Relaxed structures: P-6m2 WC(11-20) on C2/m TaAs2(10-1)

6 cells of WC(11-20) on 3 of TaAs2(10-1), with [0001] along [101]; the film is strained by +2.4% and +1.5% in the plane and −1.1% along its normal. The learned potential PET-MAD placed the film on the substrate, for up to three pairs of terminations. DFT then relaxed up to 6 Å on each side of the interface, with the rest of the substrate held and the rest of the film rigid, and the same atoms of each slab alone.

The interface (48 As, 48 C, 24 Ta and 48 W atoms), relaxed in r2SCAN+rVV10:
168
Lattice="0 8.6994 0 -10.2184 0 0 0 0 38.4" pbc="T T F"
As -6.813 8.261 6.604
As -3.407 8.261 6.604
As -0.001 8.261 6.604
As -6.816 3.187 7.074
As -3.41 3.187 7.074
As -0.004 3.187 7.074
Ta -8.522 1.33 7.776
Ta -5.116 1.33 7.776
Ta -1.71 1.33 7.776
Ta -8.519 7.108 8.319
Ta -5.113 7.108 8.319
Ta -1.706 7.108 8.319
As -10.217 5.057 8.642
As -6.811 5.057 8.642
As -3.405 5.057 8.642
As -6.817 0.095 9.507
As -3.41 0.095 9.507
As -0.004 0.095 9.507
As -8.517 2.545 10.134
As -5.111 2.545 10.134
As -1.704 2.545 10.134
As -8.518 6.249 10.803
As -5.112 6.249 10.803
As -1.706 6.249 10.803
Ta -6.815 4.282 11.293
Ta -3.409 4.282 11.293
Ta -0.002 4.282 11.293
Ta -6.812 1.329 11.879
Ta -3.406 1.329 11.879
Ta 0 1.329 11.879
As -8.515 8.058 12.412
As -5.109 8.058 12.412
As -1.703 8.058 12.412
As -8.515 3.064 13.057
As -5.109 3.064 13.057
As -1.703 3.064 13.057
As -6.812 5.495 13.768
As -3.406 5.495 13.768
As 0 5.495 13.768
As -6.812 0.502 14.413
As -3.406 0.502 14.413
As 0 0.502 14.413
Ta -8.515 7.231 14.946
Ta -5.109 7.231 14.946
Ta -1.703 7.231 14.946
Ta -8.507 4.284 15.52
Ta -5.106 4.287 15.537
Ta -1.718 4.291 15.481
As -0.008 2.328 15.938
As -6.792 2.319 16.028
As -3.426 2.316 15.999
As -6.809 6.025 16.697
As -3.408 6.027 16.737
As -0.005 6.035 16.672
As -1.74 8.419 17.341
As -5.085 8.407 17.439
As -8.498 8.453 17.35
As -1.729 3.421 17.98
As -8.485 3.51 18.13
As -5.133 3.524 18.197
Ta -10.19 1.512 18.37
Ta -6.811 1.516 18.527
Ta -3.451 1.454 18.466
Ta -0.038 7.261 19.112
Ta -6.805 7.269 19.162
As -1.589 5.251 19.523
Ta -3.365 7.139 19.455
As -8.489 5.368 19.688
As -1.636 0.536 19.999
As -5.169 5.306 19.966
As -8.565 0.376 20.159
As -5.204 0.536 20.382
W -6.87 2.148 21.947
W -6.969 5.084 21.871
C -3.377 6.568 21.9
W -1.878 2.157 22
W -1.836 5.048 21.983
W -1.822 7.922 22.046
W -6.873 7.962 22.011
C -8.431 0.691 22.075
C -8.401 3.563 22.11
C -3.323 3.613 22.079
C -3.365 0.734 22.157
C -8.421 6.527 22.183
W -9.427 2.179 23.314
C -6.023 3.627 23.291
C -0.914 3.613 23.345
W -4.328 5.064 23.284
C -6.008 6.498 23.321
W -9.428 7.935 23.345
C -6.007 0.714 23.395
C -0.912 0.708 23.356
W -4.336 2.175 23.353
W -9.431 5.048 23.36
C -0.915 6.481 23.374
W -4.327 7.961 23.355
C -8.572 0.71 24.79
C -3.47 0.713 24.815
W -6.888 2.159 24.8
W -1.762 2.161 24.807
C -8.588 3.614 24.797
C -3.48 3.619 24.79
W -6.885 5.058 24.779
W -1.78 5.054 24.822
C -8.583 6.493 24.813
C -3.476 6.504 24.776
W -6.887 7.96 24.817
W -1.766 7.953 24.821
C -6.029 0.712 26.242
C -0.911 0.711 26.244
W -9.438 2.158 26.226
W -4.332 2.161 26.229
C -6.031 3.613 26.228
C -0.915 3.602 26.243
W -9.441 5.055 26.235
W -4.333 5.06 26.216
C -6.029 6.503 26.233
C -0.915 6.508 26.248
W -9.438 7.956 26.233
W -4.329 7.957 26.228
C -8.587 0.708 27.673
C -3.478 0.708 27.673
W -6.884 2.158 27.679
W -1.775 2.158 27.679
C -8.587 3.607 27.673
C -3.478 3.607 27.673
W -6.884 5.058 27.679
W -1.775 5.058 27.679
C -8.587 6.507 27.673
C -3.478 6.507 27.673
W -6.884 7.958 27.679
W -1.775 7.958 27.679
C -6.03 0.706 29.105
C -0.921 0.706 29.105
W -9.425 2.157 29.103
W -4.316 2.157 29.103
C -6.03 3.606 29.105
C -0.921 3.606 29.105
W -9.425 5.057 29.103
W -4.316 5.057 29.103
C -6.03 6.506 29.105
C -0.921 6.506 29.105
W -9.425 7.957 29.103
W -4.316 7.957 29.103
C -8.56 0.706 30.563
C -3.451 0.706 30.563
W -6.879 2.158 30.597
W -1.769 2.158 30.597
C -8.56 3.606 30.563
C -3.451 3.606 30.563
W -6.879 5.058 30.597
W -1.769 5.058 30.597
C -8.56 6.505 30.563
C -3.451 6.505 30.563
W -6.879 7.958 30.597
W -1.769 7.958 30.597
C -5.891 0.704 31.848
C -0.782 0.704 31.848
W -9.556 2.155 31.846
W -4.447 2.155 31.846
C -5.891 3.604 31.848
C -0.782 3.604 31.848
W -9.556 5.055 31.846
W -4.447 5.055 31.846
C -5.891 6.504 31.848
C -0.782 6.504 31.848
W -9.556 7.955 31.846
W -4.447 7.955 31.846

The strained slab of P-6m2 WC(11-20) alone (48 C and 48 W atoms), relaxed in r2SCAN+rVV10:
96
Lattice="0 8.6994 0 -10.2184 0 0 0 0 23.04" pbc="T T F"
C -3.284 0.8 6.65
W -6.949 2.25 6.615
W -1.84 2.25 6.615
C -3.284 3.7 6.65
W -6.949 5.15 6.615
W -1.84 5.15 6.615
C -3.284 6.599 6.65
W -6.949 8.049 6.615
W -1.84 8.049 6.615
C -8.393 0.8 6.65
C -8.393 3.7 6.65
C -8.393 6.599 6.65
C -5.96 0.8 7.91
C -0.851 0.8 7.91
W -9.391 2.25 7.908
W -4.282 2.25 7.908
C -5.96 3.7 7.91
C -0.851 3.7 7.91
W -9.391 5.15 7.908
W -4.282 5.15 7.908
C -5.96 6.599 7.91
C -0.851 6.599 7.91
W -9.391 8.05 7.908
W -4.282 8.05 7.908
C -8.538 0.8 9.368
C -3.429 0.8 9.368
W -6.832 2.25 9.371
W -1.723 2.25 9.371
C -8.538 3.7 9.368
C -3.429 3.7 9.368
W -6.832 5.15 9.371
W -1.723 5.15 9.371
C -8.538 6.599 9.368
C -3.429 6.599 9.368
W -6.832 8.049 9.371
W -1.723 8.049 9.371
C -5.98 0.8 10.81
C -0.871 0.8 10.81
W -9.396 2.25 10.796
W -4.287 2.25 10.796
C -5.98 3.7 10.81
C -0.871 3.7 10.81
W -9.396 5.15 10.796
W -4.287 5.15 10.796
C -5.98 6.6 10.81
C -0.871 6.6 10.81
W -9.396 8.049 10.796
W -4.287 8.049 10.796
C -8.542 0.8 12.243
C -3.433 0.8 12.243
W -6.839 2.25 12.248
W -1.73 2.25 12.248
C -8.542 3.699 12.243
C -3.433 3.699 12.243
W -6.839 5.15 12.248
W -1.73 5.15 12.248
C -8.542 6.599 12.243
C -3.433 6.599 12.243
W -6.839 8.05 12.248
W -1.73 8.05 12.248
C -5.985 0.798 13.674
C -0.876 0.798 13.674
W -9.38 2.249 13.672
W -4.271 2.249 13.672
C -5.985 3.698 13.674
C -0.876 3.698 13.674
W -9.38 5.149 13.672
W -4.271 5.149 13.672
C -5.985 6.598 13.674
C -0.876 6.598 13.674
W -9.38 8.049 13.672
W -4.271 8.049 13.672
C -8.515 0.798 15.132
C -3.406 0.798 15.132
C -8.515 3.697 15.132
C -3.406 3.697 15.132
C -8.515 6.597 15.132
C -3.406 6.597 15.132
W -6.833 2.25 15.166
W -1.724 2.25 15.166
W -6.833 5.15 15.166
W -1.724 5.15 15.166
W -6.833 8.05 15.166
W -1.724 8.05 15.166
C -5.846 0.796 16.417
C -0.737 0.796 16.417
W -9.511 2.247 16.416
W -4.402 2.247 16.416
C -5.846 3.696 16.417
C -0.737 3.696 16.417
W -9.511 5.147 16.416
W -4.402 5.147 16.416
C -5.846 6.596 16.417
C -0.737 6.596 16.417
W -9.511 8.047 16.416
W -4.402 8.047 16.416
